Relaxed structures from a DFT study of interstitial Si at the Si core of the basal 90° Shockley partial in SiC (P63mc)

They can include metastable forms and reference structures, such as a clean host or a free molecule. Learned potentials proposed many of the starting structures, and made any amorphous part.

The defect in the dipole's cell (C448Si449, charge +2), relaxed in r2SCAN:
897
Lattice="19.5527 -20.1928 -1.5565 17.7566 20.1928 1.5522 0 0 12.3107" pbc="T T T"
Si 8.974 -2.387 -0.183
C 8.89 -5.506 -0.064
C 17.594 -17.964 -0.014
Si 19.386 -17.339 -0.009
C 19.462 -15.447 -0.011
Si 15.951 -14.791 -0.016
Si 21.251 -14.822 -0.011
C 15.972 -12.904 -0.014
C 21.287 -12.92 -0.013
Si 14.21 -12.272 -0.016
Si 19.517 -12.286 -0.012
Si 24.855 -12.311 -0.019
C 14.205 -10.403 -0.014
C 19.522 -10.395 -0.01
C 24.866 -10.397 -0.013
Si 12.43 -9.791 -0.018
Si 17.744 -9.765 -0.011
Si 23.084 -9.758 -0.011
Si 28.434 -9.764 -0.017
C 12.411 -7.92 -0.021
C 17.72 -7.873 -0.009
C 23.075 -7.845 -0.006
C 28.444 -7.829 -0.012
Si 8.883 -7.353 -0.038
Si 14.17 -7.284 -0.012
Si 19.488 -7.243 -0.006
Si 24.856 -7.206 -0.008
Si 30.239 -7.211 -0.019
C 14.128 -5.408 -0.006
C 19.434 -5.352 0
C 24.827 -5.291 -0.001
C 30.269 -5.288 -0.023
Si 10.644 -4.888 -0.019
Si 5.412 -4.813 -0.022
Si 15.871 -4.75 -0.001
Si 21.196 -4.71 0.001
Si 32.099 -4.699 -0.014
Si 26.614 -4.642 -0.004
C 10.653 -3.058 -0.007
C 5.495 -2.928 -0.019
C 15.77 -2.859 0.01
C 21.079 -2.813 0.007
C 32.196 -2.799 -0.021
C 26.558 -2.708 0.004
Si 13.984 -2.255 0.009
Si 3.797 -2.239 0.011
Si 19.253 -2.201 0.009
Si 24.66 -2.134 0.024
Si 30.433 -2.108 -0.025
C 13.78 -0.368 0.035
C 19.04 -0.315 0.018
C 36.024 -0.303 -0.003
C 24.334 -0.249 0.034
Si 17.225 0.311 0.024
C 4.061 -0.346 0.072
Si 5.938 0.243 0.124
Si 11.986 0.228 0.075
C 28.307 -0.338 0.992
Si 9.405 0.204 1.203
C 8.074 -3.029 1.364
Si 27.693 -2.148 1.432
C 8.967 2.095 1.415
C 20.242 -17.979 1.534
C 22.125 -15.465 1.529
C 16.81 -15.433 1.523
Si 23.925 -14.851 1.522
Si 18.593 -14.806 1.525
C 13.323 -12.891 1.521
C 18.625 -12.912 1.526
C 23.956 -12.938 1.522
Si 16.861 -12.279 1.524
Si 22.182 -12.295 1.526
C 11.549 -10.416 1.52
C 16.861 -10.398 1.526
C 22.192 -10.393 1.529
C 27.54 -10.407 1.521
Si 9.773 -9.808 1.516
Si 15.086 -9.776 1.525
Si 20.41 -9.762 1.529
Si 25.762 -9.756 1.526
C 9.765 -7.947 1.507
C 15.062 -7.895 1.526
C 20.392 -7.861 1.533
C 25.763 -7.827 1.531
Si 11.529 -7.326 1.523
Si 16.823 -7.257 1.531
Si 22.167 -7.227 1.533
Si 27.55 -7.189 1.529
C 6.259 -5.458 1.515
C 11.508 -5.466 1.529
C 16.771 -5.372 1.537
C 22.119 -5.328 1.539
C 27.559 -5.253 1.53
Si 8.031 -4.878 1.456
Si 13.24 -4.788 1.532
Si 18.522 -4.728 1.54
Si 23.89 -4.678 1.538
Si 29.399 -4.669 1.532
C 2.895 -2.872 1.542
C 13.166 -2.898 1.546
C 18.408 -2.834 1.548
C 23.777 -2.777 1.544
C 29.482 -2.769 1.528
Si 6.376 -2.359 1.526
Si 11.394 -2.312 1.529
Si 21.928 -2.178 1.547
Si 33.139 -2.178 1.53
C 33.408 -0.284 1.53
Si 35.199 0.336 1.54
Si 30.007 0.392 1.454
C 30.093 2.288 1.508
C 24.897 2.381 1.547
Si 5.188 2.797 1.545
Si 10.75 2.757 1.518
Si 21.45 2.87 1.55
Si 26.658 2.94 1.501
Si 31.883 2.9 1.522
C 5.252 4.698 1.536
C 10.687 4.66 1.533
C 16.062 4.713 1.547
C 21.39 4.75 1.545
C 26.678 4.796 1.535
C 31.927 4.78 1.531
Si 7.059 5.307 1.509
Si 12.466 5.316 1.542
Si 17.829 5.358 1.546
Si 23.135 5.409 1.543
Si 28.431 5.454 1.532
C 7.079 7.231 1.527
C 12.443 7.227 1.542
C 17.795 7.252 1.544
C 23.116 7.281 1.539
C 28.424 7.312 1.535
Si 10.654 7.853 1.538
Si 16.009 7.871 1.544
Si 21.336 7.891 1.542
Si 26.651 7.915 1.535
C 10.659 9.774 1.542
C 16.007 9.765 1.544
C 21.329 9.765 1.54
C 26.644 9.771 1.531
Si 14.23 10.401 1.544
Si 19.557 10.397 1.543
Si 24.867 10.383 1.535
C 24.867 12.248 1.532
C 14.254 12.309 1.546
C 19.574 12.286 1.544
Si 16.044 12.927 1.546
Si 21.349 12.898 1.541
C 16.101 14.822 1.549
C 21.393 14.779 1.542
Si 17.899 15.448 1.549
Si 16.602 -2.218 1.551
C 11.153 -0.422 1.596
C 1.355 -0.317 1.552
C 16.384 -0.332 1.57
C 21.686 -0.292 1.554
Si 3.162 0.303 1.568
Si 14.561 0.284 1.591
Si 19.875 0.33 1.553
Si 24.964 0.531 1.586
C 3.36 2.194 1.551
C 14.376 2.178 1.555
C 19.714 2.221 1.551
Si 16.143 2.823 1.553
C 18.014 17.345 1.556
Si 16.27 17.992 1.553
C 6.748 -0.524 1.759
Si 27.141 0.379 2.076
C 8.279 -0.528 2.473
Si 8.809 -2.358 2.907
Si 8.883 -7.34 3.042
C 8.879 -5.482 3.019
Si 10.618 -4.832 3.05
C 26.586 -2.611 3.021
C 30.762 -0.237 3.025
Si 32.57 0.365 3.047
Si 7.944 2.719 2.973
C 7.955 4.642 3.027
C 17.581 -17.964 3.062
Si 19.378 -17.34 3.067
C 19.457 -15.448 3.065
Si 15.959 -14.778 3.063
Si 21.248 -14.822 3.065
C 15.978 -12.898 3.064
C 21.284 -12.92 3.064
Si 14.21 -12.278 3.062
Si 19.514 -12.287 3.065
Si 24.857 -12.313 3.058
C 14.206 -10.408 3.062
C 19.521 -10.395 3.067
C 24.868 -10.397 3.064
Si 12.432 -9.796 3.059
Si 17.743 -9.766 3.066
Si 23.087 -9.756 3.067
Si 28.434 -9.763 3.062
C 12.417 -7.93 3.057
C 17.72 -7.874 3.069
C 23.079 -7.84 3.071
C 28.443 -7.827 3.068
Si 14.172 -7.284 3.063
Si 19.488 -7.242 3.072
Si 24.861 -7.197 3.07
Si 30.239 -7.212 3.076
C 14.131 -5.409 3.067
C 19.434 -5.351 3.078
C 24.836 -5.272 3.073
C 30.266 -5.289 3.087
Si 5.412 -4.819 3.064
Si 15.87 -4.748 3.075
Si 21.196 -4.71 3.079
Si 32.094 -4.698 3.074
Si 26.625 -4.607 3.055
C 5.5 -2.942 3.073
C 10.576 -2.939 3.058
C 15.766 -2.855 3.086
C 21.079 -2.813 3.087
C 32.179 -2.794 3.078
Si 3.791 -2.248 3.081
Si 13.974 -2.248 3.091
Si 19.254 -2.2 3.088
Si 24.648 -2.115 3.066
Si 30.405 -2.119 3.076
C 3.978 -0.35 3.111
C 13.693 -0.367 3.146
C 19.042 -0.314 3.091
C 36.026 -0.304 3.085
C 24.272 -0.247 3.117
Si 5.771 0.24 3.147
Si 0.524 0.321 3.098
Si 17.235 0.312 3.097
Si 22.473 0.358 3.111
C 6.072 2.131 3.068
C 11.659 2.119 3.089
C 17.062 2.204 3.089
C 22.334 2.248 3.094
C 27.541 2.275 3.103
C 32.712 2.256 3.066
Si 2.498 2.831 3.093
Si 13.447 2.783 3.094
Si 18.81 2.846 3.088
Si 24.043 2.94 3.101
Si 34.5 2.873 3.072
Si 29.309 2.969 3.053
C 13.374 4.682 3.084
C 18.735 4.731 3.084
C 24.024 4.799 3.09
C 29.297 4.82 3.066
Si 9.759 5.279 3.067
Si 15.151 5.336 3.086
Si 20.489 5.378 3.083
Si 25.78 5.426 3.073
Si 31.076 5.431 3.071
C 9.758 7.209 3.076
C 15.12 7.24 3.083
C 20.46 7.263 3.08
C 25.772 7.291 3.071
Si 7.979 7.862 3.069
Si 13.331 7.86 3.083
Si 18.678 7.88 3.082
Si 23.992 7.902 3.076
Si 29.311 7.917 3.073
C 13.332 9.768 3.083
C 18.672 9.765 3.081
C 23.986 9.765 3.074
Si 11.554 10.417 3.081
Si 16.898 10.399 3.083
Si 22.211 10.39 3.078
C 11.571 12.345 3.084
C 16.921 12.297 3.084
C 22.219 12.268 3.079
Si 13.372 12.947 3.085
Si 18.703 12.917 3.083
Si 23.992 12.868 3.071
C 18.758 14.807 3.086
C 13.418 14.85 3.087
Si 20.544 15.427 3.084
Si 15.233 15.463 3.088
C 15.342 17.362 3.091
Si 18.921 17.978 3.095
Si 11.815 0.219 3.191
Si 27.936 0.562 4.033
Si 8.342 0.213 4.295
C 8.06 -3.009 4.497
C 8.797 2.081 4.504
C 20.236 -17.978 4.606
C 22.123 -15.464 4.603
C 16.809 -15.434 4.602
Si 18.592 -14.807 4.605
Si 23.924 -14.849 4.596
C 13.321 -12.894 4.601
C 18.625 -12.913 4.604
C 23.955 -12.937 4.597
Si 16.86 -12.28 4.604
Si 22.181 -12.295 4.602
C 11.549 -10.415 4.596
C 16.86 -10.398 4.605
C 22.192 -10.393 4.604
C 27.539 -10.409 4.597
Si 9.773 -9.809 4.59
Si 15.085 -9.776 4.602
Si 20.41 -9.761 4.606
Si 25.761 -9.756 4.603
C 9.765 -7.949 4.58
C 15.061 -7.893 4.603
C 20.393 -7.859 4.61
C 25.761 -7.827 4.608
Si 11.528 -7.323 4.587
Si 16.822 -7.257 4.608
Si 22.169 -7.225 4.611
Si 27.544 -7.184 4.604
C 6.26 -5.464 4.596
C 11.507 -5.461 4.582
C 16.769 -5.372 4.614
C 22.124 -5.323 4.617
C 27.533 -5.235 4.61
Si 8.022 -4.869 4.555
Si 13.246 -4.799 4.606
Si 18.521 -4.728 4.617
Si 23.9 -4.673 4.619
Si 29.342 -4.613 4.612
C 2.897 -2.866 4.622
C 13.181 -2.92 4.618
C 18.406 -2.834 4.624
C 23.805 -2.763 4.627
C 29.337 -2.618 4.617
Si 11.414 -2.365 4.629
Si 6.38 -2.299 4.609
Si 16.603 -2.218 4.625
Si 21.931 -2.176 4.628
Si 33.138 -2.179 4.608
C 1.369 -0.318 4.646
C 16.396 -0.332 4.633
C 21.657 -0.295 4.639
C 33.363 -0.281 4.603
Si 14.586 0.287 4.646
Si 19.858 0.329 4.635
Si 35.174 0.338 4.614
Si 30.09 0.532 4.573
C 3.374 2.188 4.635
C 14.391 2.18 4.628
C 19.704 2.221 4.629
C 24.928 2.287 4.635
C 30.153 2.386 4.61
Si 10.681 2.684 4.601
Si 5.208 2.782 4.628
Si 16.15 2.826 4.628
Si 21.438 2.873 4.629
Si 31.914 2.946 4.611
Si 26.63 2.963 4.641
C 10.654 4.62 4.612
C 5.259 4.688 4.616
C 16.067 4.715 4.624
C 21.385 4.754 4.622
C 26.663 4.81 4.616
C 31.944 4.808 4.612
Si 7.066 5.294 4.588
Si 12.449 5.296 4.619
Si 17.832 5.359 4.623
Si 23.127 5.424 4.618
Si 28.428 5.438 4.613
C 7.082 7.223 4.604
C 12.435 7.217 4.619
C 17.797 7.252 4.621
C 23.111 7.291 4.615
C 28.425 7.302 4.612
Si 10.652 7.853 4.615
Si 16.011 7.871 4.621
Si 21.333 7.894 4.618
Si 26.651 7.912 4.608
C 10.658 9.774 4.618
C 16.007 9.766 4.621
C 21.327 9.767 4.618
C 26.644 9.768 4.606
Si 14.231 10.403 4.621
Si 19.556 10.398 4.62
Si 24.868 10.384 4.611
C 14.254 12.311 4.623
C 19.573 12.286 4.622
C 24.868 12.252 4.609
Si 16.045 12.928 4.623
Si 21.348 12.898 4.619
C 16.101 14.824 4.626
C 21.392 14.778 4.621
Si 17.9 15.449 4.626
C 18.014 17.347 4.633
Si 16.269 17.993 4.632
Si 27.371 -2.087 4.666
C 6.597 -0.404 4.688
Si 3.189 0.298 4.67
Si 25.023 0.396 4.682
C 11.023 -0.535 4.839
C 26.736 -0.278 5.031
C 9.483 -0.556 5.515
Si 8.975 -2.387 5.972
C 17.588 -17.965 6.14
Si 19.383 -17.341 6.146
C 19.46 -15.449 6.143
Si 15.947 -14.792 6.14
Si 21.25 -14.823 6.143
C 15.971 -12.905 6.141
C 21.286 -12.92 6.142
Si 14.208 -12.275 6.139
Si 19.516 -12.287 6.142
Si 24.855 -12.312 6.135
C 14.204 -10.405 6.139
C 19.521 -10.395 6.144
C 24.866 -10.398 6.141
Si 12.429 -9.79 6.135
Si 17.743 -9.765 6.143
Si 23.084 -9.759 6.144
Si 28.434 -9.766 6.136
C 12.411 -7.919 6.133
C 17.719 -7.873 6.146
C 23.074 -7.847 6.149
C 28.444 -7.832 6.139
Si 8.883 -7.353 6.117
Si 14.17 -7.283 6.142
Si 19.487 -7.243 6.149
Si 24.854 -7.209 6.15
Si 30.238 -7.213 6.136
C 8.891 -5.506 6.091
C 14.129 -5.407 6.149
C 30.265 -5.29 6.133
Si 10.645 -4.888 6.136
Si 5.412 -4.813 6.133
Si 32.093 -4.698 6.143
C 10.653 -3.058 6.149
C 5.495 -2.928 6.137
C 32.177 -2.793 6.139
Si 30.403 -2.124 6.138
C 30.727 -0.233 6.132
Si 32.55 0.369 6.144
C 11.686 2.121 6.145
C 32.712 2.256 6.15
Si 7.955 2.723 6.092
C 7.959 4.646 6.126
C 24.017 4.811 6.149
Si 9.759 5.282 6.146
Si 25.769 5.453 6.149
C 25.767 7.31 6.146
Si 7.979 7.861 6.146
Si 29.311 7.919 6.149
Si 23.992 12.866 6.15
C 19.432 -5.352 6.155
C 24.824 -5.295 6.158
Si 15.871 -4.749 6.154
Si 21.194 -4.711 6.157
Si 26.613 -4.651 6.177
C 15.771 -2.858 6.165
C 21.073 -2.815 6.163
C 26.553 -2.728 6.226
Si 13.984 -2.255 6.164
Si 3.797 -2.239 6.166
Si 19.249 -2.199 6.165
Si 24.633 -2.129 6.199
C 13.781 -0.367 6.189
C 4.063 -0.346 6.227
C 19.027 -0.314 6.175
C 36.007 -0.303 6.155
C 24.224 -0.249 6.212
Si 11.987 0.228 6.23
Si 0.506 0.323 6.169
Si 17.219 0.311 6.179
Si 22.451 0.358 6.187
C 6.103 2.14 6.184
C 17.056 2.204 6.171
C 22.325 2.251 6.166
C 27.492 2.352 6.199
Si 2.493 2.834 6.167
Si 13.459 2.795 6.158
Si 18.806 2.845 6.169
Si 34.499 2.872 6.156
Si 24.03 2.952 6.158
Si 29.272 2.955 6.164
C 13.379 4.688 6.159
C 18.733 4.731 6.164
C 29.289 4.814 6.155
Si 15.155 5.339 6.16
Si 20.488 5.379 6.162
Si 31.068 5.427 6.152
C 9.759 7.211 6.153
C 15.122 7.241 6.16
C 20.46 7.264 6.159
Si 13.333 7.859 6.157
Si 18.678 7.881 6.16
Si 23.988 7.909 6.153
C 13.334 9.765 6.158
C 18.671 9.766 6.16
C 23.983 9.77 6.152
Si 11.557 10.411 6.158
Si 16.898 10.399 6.161
Si 22.209 10.392 6.156
C 11.577 12.331 6.162
C 16.92 12.298 6.162
C 22.218 12.269 6.156
Si 13.374 12.945 6.162
Si 18.702 12.919 6.161
C 13.422 14.848 6.165
C 18.758 14.808 6.164
Si 20.544 15.43 6.163
Si 15.233 15.464 6.165
C 15.341 17.365 6.168
Si 18.922 17.979 6.176
Si 5.939 0.243 6.279
Si 27.153 0.555 6.586
Si 9.405 0.204 7.359
C 8.074 -3.029 7.519
Si 8.031 -4.878 7.612
C 8.967 2.095 7.57
C 20.243 -17.979 7.686
C 22.125 -15.465 7.683
C 16.811 -15.432 7.678
Si 23.925 -14.851 7.677
Si 18.593 -14.806 7.68
C 13.323 -12.888 7.677
C 18.626 -12.911 7.681
C 23.956 -12.938 7.676
Si 16.861 -12.278 7.679
Si 22.182 -12.296 7.68
C 11.549 -10.411 7.675
C 16.86 -10.398 7.68
C 22.191 -10.395 7.683
C 27.541 -10.409 7.676
Si 9.772 -9.806 7.672
Si 15.085 -9.775 7.679
Si 20.409 -9.763 7.684
Si 25.761 -9.76 7.681
C 9.764 -7.945 7.663
C 15.062 -7.895 7.68
C 20.389 -7.863 7.688
C 25.762 -7.835 7.686
Si 11.529 -7.325 7.679
Si 16.822 -7.257 7.685
Si 22.163 -7.231 7.689
Si 27.552 -7.204 7.685
C 6.259 -5.457 7.67
C 11.509 -5.466 7.685
C 16.77 -5.372 7.692
C 22.113 -5.333 7.695
C 27.562 -5.284 7.69
Si 13.24 -4.788 7.687
Si 18.521 -4.728 7.695
Si 23.882 -4.688 7.696
Si 29.393 -4.674 7.688
C 2.895 -2.872 7.696
C 13.166 -2.898 7.702
C 18.406 -2.834 7.705
C 23.756 -2.788 7.708
C 29.465 -2.77 7.69
Si 6.376 -2.359 7.682
Si 11.395 -2.311 7.684
Si 16.601 -2.217 7.707
Si 21.914 -2.178 7.707
Si 27.665 -2.157 7.706
Si 33.127 -2.179 7.688
C 1.355 -0.318 7.704
C 16.382 -0.331 7.729
C 21.648 -0.294 7.72
C 33.357 -0.282 7.688
Si 3.162 0.302 7.722
Si 14.56 0.285 7.747
Si 19.857 0.33 7.716
Si 35.174 0.337 7.694
Si 29.967 0.403 7.692
Si 24.999 0.566 7.706
C 3.36 2.194 7.705
C 14.375 2.178 7.711
C 19.707 2.222 7.708
C 30.091 2.283 7.689
C 24.885 2.415 7.708
Si 5.188 2.797 7.699
Si 10.75 2.757 7.673
Si 16.142 2.823 7.709
Si 21.442 2.875 7.707
Si 31.876 2.898 7.69
Si 26.626 3.052 7.705
C 5.252 4.698 7.691
C 10.687 4.66 7.688
C 16.063 4.713 7.702
C 21.386 4.754 7.702
C 31.923 4.778 7.69
C 26.654 4.875 7.697
Si 7.059 5.307 7.664
Si 12.467 5.316 7.697
Si 17.829 5.358 7.702
Si 23.131 5.417 7.699
Si 28.426 5.465 7.689
C 7.079 7.23 7.682
C 12.443 7.227 7.697
C 17.796 7.252 7.7
C 23.115 7.288 7.694
C 28.426 7.321 7.689
Si 10.655 7.852 7.694
Si 16.009 7.871 7.7
Si 21.335 7.893 7.697
Si 26.649 7.921 7.688
C 10.659 9.773 7.696
C 16.007 9.765 7.699
C 21.327 9.767 7.696
C 26.643 9.775 7.684
Si 14.23 10.401 7.699
Si 19.556 10.398 7.698
Si 24.866 10.386 7.69
C 24.866 12.25 7.687
C 14.253 12.31 7.701
C 19.573 12.287 7.699
Si 16.044 12.929 7.701
Si 21.349 12.9 7.696
C 16.1 14.824 7.704
C 21.393 14.78 7.697
Si 17.898 15.449 7.704
C 18.009 17.347 7.711
Si 16.263 17.993 7.709
C 11.154 -0.422 7.751
C 28.238 -0.289 7.764
C 6.749 -0.524 7.914
C 8.279 -0.528 8.629
Si 8.81 -2.358 9.062
Si 27.352 0.554 9.092
Si 7.944 2.719 9.128
C 17.591 -17.963 9.216
Si 19.383 -17.338 9.222
C 19.459 -15.446 9.22
Si 15.963 -14.774 9.217
Si 21.249 -14.821 9.22
C 15.98 -12.894 9.219
C 21.285 -12.919 9.22
Si 14.213 -12.273 9.216
Si 19.515 -12.287 9.22
Si 24.857 -12.314 9.214
C 14.207 -10.405 9.217
C 19.521 -10.395 9.222
C 24.867 -10.4 9.219
Si 12.432 -9.794 9.215
Si 17.742 -9.766 9.221
Si 23.084 -9.761 9.222
Si 28.435 -9.767 9.218
C 12.417 -7.929 9.213
C 17.718 -7.875 9.224
C 23.074 -7.848 9.226
C 28.446 -7.837 9.225
Si 8.883 -7.34 9.198
Si 14.172 -7.284 9.218
Si 19.486 -7.244 9.227
Si 24.855 -7.211 9.225
Si 30.239 -7.214 9.23
C 8.879 -5.482 9.174
C 14.131 -5.409 9.222
C 19.431 -5.353 9.234
C 24.826 -5.296 9.228
C 30.267 -5.291 9.24
Si 5.413 -4.818 9.219
Si 10.618 -4.832 9.205
Si 15.87 -4.748 9.231
Si 21.192 -4.712 9.236
Si 26.615 -4.65 9.207
Si 32.093 -4.697 9.23
C 5.5 -2.941 9.228
C 10.576 -2.939 9.214
C 15.766 -2.855 9.242
C 21.072 -2.816 9.247
C 32.18 -2.791 9.236
C 26.559 -2.717 9.174
Si 3.791 -2.248 9.236
Si 13.974 -2.248 9.247
Si 19.251 -2.2 9.246
Si 24.647 -2.129 9.212
Si 30.406 -2.114 9.241
C 36.027 -0.304 9.228
C 24.293 -0.241 9.234
C 30.737 -0.224 9.244
Si 0.525 0.321 9.247
Si 22.484 0.361 9.241
Si 32.554 0.37 9.236
C 6.072 2.131 9.223
C 11.659 2.119 9.245
C 17.061 2.205 9.247
C 22.332 2.251 9.248
C 32.719 2.258 9.225
C 27.505 2.374 9.218
Si 2.498 2.831 9.247
Si 13.446 2.783 9.25
Si 18.809 2.846 9.245
Si 34.502 2.873 9.229
Si 29.288 2.974 9.219
C 7.955 4.642 9.182
C 13.374 4.681 9.239
C 18.734 4.732 9.241
C 24.018 4.815 9.249
C 29.292 4.829 9.222
Si 9.759 5.278 9.222
Si 15.151 5.336 9.241
Si 20.489 5.38 9.24
Si 31.072 5.434 9.229
Si 25.765 5.468 9.238
C 9.759 7.208 9.231
C 15.12 7.239 9.239
C 20.46 7.265 9.237
C 25.764 7.321 9.231
Si 7.979 7.86 9.224
Si 13.332 7.86 9.238
Si 18.678 7.881 9.238
Si 23.986 7.914 9.233
Si 29.312 7.925 9.227
C 13.332 9.767 9.238
C 18.672 9.766 9.237
C 23.981 9.773 9.23
Si 11.555 10.416 9.236
Si 16.898 10.399 9.238
Si 22.208 10.394 9.234
C 11.571 12.343 9.239
C 16.921 12.297 9.239
C 22.218 12.271 9.234
Si 13.371 12.948 9.24
Si 18.702 12.918 9.239
Si 23.991 12.869 9.227
C 18.758 14.807 9.241
C 13.416 14.852 9.242
Si 20.544 15.427 9.239
Si 15.23 15.465 9.243
C 15.334 17.366 9.247
Si 18.921 17.979 9.249
C 3.978 -0.35 9.265
C 13.693 -0.367 9.303
C 19.038 -0.315 9.256
Si 5.771 0.24 9.302
Si 11.815 0.219 9.347
Si 17.233 0.312 9.258
Si 24.036 2.955 9.258
Si 8.341 0.213 10.45
C 26.808 -0.265 10.619
Si 9.773 -9.808 10.748
C 9.766 -7.948 10.736
Si 11.528 -7.323 10.743
C 11.507 -5.46 10.738
Si 8.022 -4.869 10.711
C 8.06 -3.009 10.652
Si 27.379 -2.103 10.735
C 8.796 2.081 10.66
Si 7.066 5.293 10.744
C 20.24 -17.977 10.762
C 22.124 -15.463 10.758
C 16.815 -15.429 10.757
Si 18.596 -14.805 10.76
Si 23.924 -14.849 10.752
C 13.327 -12.883 10.756
C 18.627 -12.911 10.76
C 23.956 -12.937 10.753
Si 16.862 -12.278 10.759
Si 22.181 -12.296 10.758
C 11.549 -10.414 10.754
C 16.86 -10.397 10.761
C 22.191 -10.394 10.761
C 27.54 -10.41 10.754
Si 15.085 -9.774 10.758
Si 20.41 -9.762 10.762
Si 25.761 -9.759 10.758
C 15.061 -7.893 10.759
C 20.392 -7.86 10.765
C 25.761 -7.832 10.764
Si 16.822 -7.257 10.764
Si 22.167 -7.227 10.766
Si 27.547 -7.192 10.76
C 6.259 -5.464 10.752
C 16.769 -5.373 10.769
C 22.123 -5.325 10.771
C 27.538 -5.253 10.761
Si 13.246 -4.799 10.761
Si 18.521 -4.729 10.773
Si 23.898 -4.677 10.77
Si 29.345 -4.615 10.764
C 2.898 -2.867 10.777
C 13.18 -2.92 10.774
C 18.405 -2.836 10.782
C 23.805 -2.765 10.777
C 29.342 -2.621 10.764
Si 11.414 -2.365 10.784
Si 6.38 -2.299 10.764
Si 16.602 -2.218 10.782
Si 21.937 -2.179 10.78
Si 33.153 -2.177 10.762
C 6.596 -0.403 10.844
C 1.37 -0.318 10.797
C 16.395 -0.332 10.792
C 21.692 -0.295 10.79
C 33.407 -0.284 10.75
Si 3.19 0.298 10.823
Si 14.585 0.286 10.804
Si 19.875 0.329 10.791
Si 35.195 0.338 10.763
Si 25.072 0.409 10.785
Si 30.052 0.555 10.8
C 3.374 2.189 10.79
C 14.391 2.18 10.784
C 19.709 2.221 10.786
C 24.945 2.299 10.777
C 30.167 2.407 10.753
Si 10.681 2.684 10.757
Si 5.208 2.782 10.783
Si 16.151 2.826 10.784
Si 21.442 2.871 10.784
Si 26.648 3 10.761
Si 31.922 2.951 10.761
C 10.654 4.62 10.768
C 5.259 4.688 10.771
C 16.067 4.715 10.78
C 21.386 4.753 10.78
C 26.658 4.843 10.763
C 31.95 4.816 10.767
Si 12.45 5.295 10.774
Si 17.832 5.359 10.78
Si 23.127 5.427 10.778
Si 28.426 5.458 10.763
C 7.082 7.223 10.76
C 12.435 7.216 10.775
C 17.797 7.253 10.777
C 23.111 7.294 10.774
C 28.425 7.317 10.765
Si 10.653 7.852 10.77
Si 16.011 7.871 10.777
Si 21.333 7.896 10.776
Si 26.65 7.919 10.769
C 10.659 9.772 10.774
C 16.007 9.766 10.776
C 21.326 9.768 10.773
C 26.643 9.773 10.765
Si 14.231 10.403 10.776
Si 19.555 10.398 10.776
Si 24.867 10.387 10.768
C 14.254 12.31 10.777
C 19.572 12.287 10.777
C 24.868 12.254 10.765
Si 16.045 12.928 10.778
Si 21.348 12.899 10.774
C 16.102 14.824 10.779
C 21.392 14.778 10.776
Si 17.9 15.449 10.781
C 18.014 17.347 10.787
Si 16.27 17.993 10.785
C 11.023 -0.535 10.995
C 9.482 -0.556 11.671
Si 27.943 0.571 11.761
C 27.548 2.346 12.247
Si 7.955 2.722 12.247
C 30.866 -0.233 12.275
Si 0.515 0.323 12.324
Si 22.503 0.359 12.327
Si 32.616 0.367 12.292
C 6.103 2.14 12.34
C 11.686 2.121 12.3
C 17.059 2.204 12.326
C 22.341 2.247 12.319
C 32.73 2.26 12.3
Si 2.495 2.835 12.322
Si 13.459 2.795 12.313
Si 18.81 2.844 12.324
Si 24.047 2.943 12.302
Si 34.509 2.877 12.309
Si 29.299 3.007 12.287
C 7.959 4.645 12.282
C 13.379 4.688 12.314
C 18.734 4.73 12.319
C 24.025 4.803 12.307
C 29.304 4.849 12.305
Si 9.759 5.282 12.301
Si 15.154 5.339 12.316
Si 20.489 5.378 12.318
Si 25.779 5.438 12.309
Si 31.08 5.442 12.304
C 9.759 7.211 12.308
C 15.122 7.241 12.315
C 20.46 7.263 12.315
C 25.771 7.3 12.311
Si 7.979 7.861 12.302
Si 13.333 7.859 12.312
Si 18.678 7.881 12.316
Si 23.991 7.905 12.312
Si 29.312 7.92 12.306
C 13.334 9.765 12.314
C 18.672 9.766 12.315
C 23.985 9.767 12.308
Si 11.557 10.411 12.314
Si 16.898 10.399 12.316
Si 22.21 10.391 12.312
C 11.578 12.331 12.317
C 16.921 12.297 12.317
C 22.219 12.268 12.312
Si 13.374 12.944 12.317
Si 18.702 12.918 12.316
Si 23.992 12.866 12.306
C 13.425 14.846 12.318
C 18.758 14.808 12.319
Si 20.545 15.429 12.318
Si 15.236 15.462 12.32
C 15.35 17.361 12.322
Si 18.923 17.979 12.33
